Relaxed structures: monolayer ZrS2 on Y(0001)

The learned potential PET-MAD placed the sheet on the contact. DFT then relaxed the sheet and the contact's outer planes.

The sheet on a slab of the contact (S2Y4Zr), relaxed in r2SCAN+rVV10:
7
Lattice="3.6781 0 0 -1.8391 3.1853 0 0 0 27.1697" pbc="T T F"
Y 0 2.124 6.963
Y 0 0 9.739
Y 0 2.124 12.585
Y 1.835 3.176 15.532
S -0.004 2.113 17.21
Zr 1.834 1.051 18.735
S 1.835 3.175 20.165

The sheet on a slab of the contact (S2Y5Zr), relaxed in r2SCAN+rVV10:
8
Lattice="3.6781 0 0 -1.8391 3.1853 0 0 0 30.0197" pbc="T T F"
Y 0 0 6.956
Y 0 2.124 9.743
Y 0 0 12.597
Y 0 2.124 15.44
Y 1.835 3.178 18.379
S -0.004 2.115 20.056
Zr 1.834 1.053 21.583
S 1.835 3.176 23.012
